Relaxed structures: Fdd2 Au2O3(110) on Pnma CsPbBr3(010)

2 cells of Au2O3(110) on 1 of CsPbBr3(010), with [001] along [001]; the film is strained by +3.2% and +1.4% in the plane and −1.7% along its normal. The learned potential PET-MAD placed the film on the substrate, for up to three pairs of terminations. DFT then relaxed up to 6 Å on each side of the interface, with the rest of the substrate held and the rest of the film rigid, and the same atoms of each slab alone.

The interface (48 Au, 24 Br, 8 Cs, 72 O and 8 Pb atoms), relaxed in r2SCAN+rVV10:
160
Lattice="7.9385 0 0 0 8.429 0 0 0 60.48" pbc="T T F"
Br 0.334 0.029 7.121
Br 3.622 4.257 7.125
Cs 7.91 3.66 7.408
Cs 4.011 7.874 7.408
Br 5.485 1.664 9.727
Br 6.424 5.88 9.73
Pb 3.96 4.213 10.048
Pb 0.011 8.424 10.044
Br 1.503 2.573 10.517
Br 2.468 6.785 10.517
Cs 3.791 0.582 13.079
Br 4.482 4.184 13.079
Cs 0.179 4.796 13.079
Br 7.426 8.398 13.079
Br 1.507 2.561 15.61
Br 2.463 6.776 15.61
Pb 0 0 16.019
Pb 3.969 4.215 16.019
Br 5.476 1.653 16.427
Br 6.432 5.868 16.427
Br 0.513 0.031 18.958
Cs 7.76 3.633 18.958
Br 3.457 4.245 18.958
Cs 4.148 7.847 18.958
Br 5.476 1.653 21.489
Br 6.432 5.868 21.489
Pb 0 0 21.897
Pb 3.969 4.215 21.897
Br 1.507 2.561 22.305
Br 2.463 6.776 22.305
Cs 0.044 4.527 24.74
Br 7.708 8.031 24.713
Br 4.248 4.491 24.751
Cs 4.115 8.065 25.02
Br 1.996 1.965 26.648
Br 6.039 2.052 26.727
Br 2.408 5.367 28.625
Br 6.356 5.357 28.657
Pb 0.017 1.988 28.844
Pb 3.926 2.071 28.8
O 3.879 8.348 29.141
O 7.898 8.284 29.211
Au 2.462 7.423 30.111
Au 6.443 7.395 30.144
O 2.098 2.492 30.551
O 6.04 2.497 30.555
Au 1.448 4.405 30.814
Au 5.395 4.404 30.815
O 4.846 6.378 30.949
O 0.907 6.377 30.955
O 2.95 8.358 31.887
O 6.914 8.355 31.899
Au 3.404 1.899 31.999
Au 7.355 1.907 32
O 3.956 3.824 32.222
O 7.914 3.827 32.224
Au 4.347 7.048 32.749
Au 0.39 7.049 32.751
O 0.679 1.443 33.44
O 4.657 1.441 33.448
O 1.619 5.674 33.436
O 5.584 5.68 33.435
Au 0.4 4.316 34.146
Au 4.374 4.316 34.147
O 3.901 7.52 34.661
O 7.871 7.52 34.661
Au 3.39 1.024 34.878
Au 7.358 1.023 34.877
O 2.937 3.027 34.908
O 6.903 3.027 34.908
O 0.931 4.964 35.973
O 4.9 4.964 35.973
Au 1.403 6.957 36.005
Au 5.372 6.957 36.005
O 1.922 0.465 36.226
O 5.892 0.465 36.226
Au 2.368 3.666 36.733
Au 6.337 3.666 36.733
O 3.604 2.307 37.436
O 7.573 2.307 37.436
O 2.668 6.522 37.442
O 6.637 6.522 37.442
Au 2.369 0.951 38.147
Au 6.338 0.951 38.147
O 1.924 4.151 38.655
O 5.893 4.151 38.655
Au 1.405 6.087 38.881
Au 5.374 6.087 38.881
O 0.933 8.083 38.908
O 4.902 8.083 38.908
O 2.916 1.577 39.981
O 6.885 1.577 39.981
Au 3.388 3.57 40.013
Au 7.357 3.57 40.013
O 3.907 5.506 40.234
O 7.876 5.506 40.234
Au 0.383 0.279 40.741
Au 4.352 0.279 40.741
O 1.619 7.348 41.444
O 5.588 7.348 41.444
O 0.683 3.135 41.45
O 4.652 3.135 41.45
Au 0.384 5.992 42.155
Au 4.353 5.992 42.155
O 3.909 0.763 42.663
O 7.878 0.763 42.663
Au 3.39 2.7 42.89
Au 7.359 2.7 42.89
O 2.918 4.696 42.916
O 6.887 4.696 42.916
Au 1.403 0.183 44.022
Au 5.372 0.183 44.022
O 0.931 6.619 43.99
O 4.9 6.619 43.99
O 1.922 2.119 44.242
O 5.892 2.119 44.242
Au 2.368 5.321 44.749
Au 6.337 5.321 44.749
O 3.604 3.961 45.452
O 7.573 3.961 45.452
O 2.668 8.177 45.459
O 6.637 8.177 45.459
Au 2.369 2.605 46.164
Au 6.338 2.605 46.164
O 1.924 5.805 46.672
O 5.893 5.805 46.672
O 0.933 1.309 46.924
O 4.902 1.309 46.924
Au 1.405 7.742 46.898
Au 5.374 7.742 46.898
O 2.916 3.232 47.998
O 6.885 3.232 47.998
Au 3.388 5.225 48.03
Au 7.357 5.225 48.03
O 3.905 7.164 48.224
O 7.874 7.164 48.224
Au 0.379 1.953 48.771
Au 4.348 1.953 48.771
O 1.602 0.578 49.479
O 5.571 0.578 49.479
O 0.653 4.828 49.5
O 4.622 4.828 49.5
Au 0.373 7.603 50.118
Au 4.343 7.603 50.118
O 3.824 2.462 50.673
O 7.794 2.462 50.673
Au 3.299 4.374 50.925
Au 7.269 4.374 50.925
O 2.938 6.388 51.035
O 6.907 6.388 51.035
Au 1.27 1.971 52.073
Au 5.24 1.971 52.073
O 0.72 8.245 52.053
O 4.69 8.245 52.053
O 1.907 3.821 52.245
O 5.877 3.821 52.245
Au 2.709 7.9 52.462
Au 6.679 7.9 52.462
O 2.559 1.217 53.352
O 6.529 1.217 53.352

The strained slab of Fdd2 Au2O3(110) alone (48 Au and 72 O atoms), relaxed in r2SCAN+rVV10:
120
Lattice="7.9385 0 0 0 8.429 0 0 0 38.4" pbc="T T F"
O 0.493 8.05 7.282
O 4.462 8.05 7.283
Au 2.433 7.878 7.657
Au 6.402 7.878 7.657
O 2.121 2.228 8.451
O 6.09 2.228 8.451
O 0.676 5.863 8.746
O 4.645 5.863 8.746
Au 1.298 3.974 8.823
Au 5.267 3.974 8.823
O 2.978 8.09 9.666
O 6.947 8.09 9.667
Au 3.378 1.617 9.857
Au 7.347 1.617 9.857
O 3.713 3.565 10.132
O 7.682 3.565 10.132
Au 0.311 6.715 10.479
Au 4.28 6.715 10.479
O 0.667 1.187 11.315
O 4.636 1.187 11.315
O 1.512 5.376 11.261
O 5.481 5.376 11.261
Au 0.293 4.047 12.012
Au 4.262 4.047 12.012
O 3.895 7.25 12.445
O 7.865 7.25 12.445
Au 3.352 0.734 12.717
Au 7.321 0.734 12.717
O 2.858 2.74 12.762
O 6.828 2.74 12.762
O 0.876 4.687 13.811
O 4.846 4.687 13.811
Au 1.349 6.68 13.842
Au 5.318 6.68 13.842
O 1.868 0.187 14.063
O 5.837 0.187 14.063
Au 2.313 3.389 14.57
Au 6.282 3.389 14.57
O 3.549 2.029 15.273
O 7.518 2.029 15.273
O 2.613 6.245 15.28
O 6.582 6.245 15.28
Au 2.314 0.673 15.985
Au 6.283 0.673 15.985
O 1.869 3.873 16.493
O 5.838 3.873 16.493
Au 1.35 5.81 16.719
Au 5.319 5.81 16.719
O 0.878 7.806 16.745
O 4.848 7.806 16.745
O 2.861 1.3 17.819
O 6.83 1.3 17.819
Au 3.333 3.293 17.851
Au 7.302 3.293 17.851
O 3.852 5.229 18.071
O 7.822 5.229 18.071
Au 0.328 0.002 18.579
Au 4.297 0.002 18.579
O 0.629 2.858 19.288
O 4.598 2.858 19.288
O 1.564 7.071 19.282
O 5.534 7.071 19.282
Au 0.329 5.715 19.993
Au 4.299 5.715 19.993
O 3.854 0.486 20.501
O 7.823 0.486 20.501
Au 3.335 2.423 20.727
Au 7.304 2.423 20.727
O 2.863 4.419 20.753
O 6.832 4.419 20.753
O 0.876 6.341 21.827
O 4.846 6.341 21.827
Au 1.349 8.335 21.859
Au 5.318 8.335 21.859
O 1.868 1.842 22.08
O 5.837 1.842 22.08
Au 2.313 5.043 22.587
Au 6.282 5.043 22.587
O 3.549 3.684 23.29
O 7.518 3.684 23.29
O 2.613 7.9 23.296
O 6.582 7.9 23.296
Au 2.314 2.328 24.001
Au 6.283 2.328 24.001
O 1.869 5.528 24.509
O 5.838 5.528 24.509
Au 1.35 7.465 24.735
Au 5.319 7.465 24.735
O 0.878 1.032 24.762
O 4.848 1.032 24.762
O 2.861 2.954 25.835
O 6.83 2.954 25.835
Au 3.333 4.948 25.867
Au 7.302 4.948 25.867
O 3.85 6.886 26.061
O 7.82 6.886 26.061
Au 0.324 1.676 26.608
Au 4.293 1.676 26.608
O 1.547 0.3 27.317
O 5.517 0.3 27.317
O 0.598 4.55 27.337
O 4.567 4.55 27.337
Au 0.319 7.326 27.955
Au 4.288 7.326 27.955
O 3.77 2.185 28.511
O 7.739 2.185 28.511
Au 3.245 4.097 28.763
Au 7.214 4.097 28.763
O 2.884 6.111 28.872
O 6.853 6.111 28.872
Au 1.216 1.694 29.911
Au 5.185 1.694 29.911
O 0.666 7.967 29.89
O 4.635 7.967 29.89
O 1.853 3.543 30.082
O 5.822 3.543 30.082
Au 2.655 7.622 30.299
Au 6.624 7.622 30.299
O 2.505 0.94 31.19
O 6.474 0.94 31.19
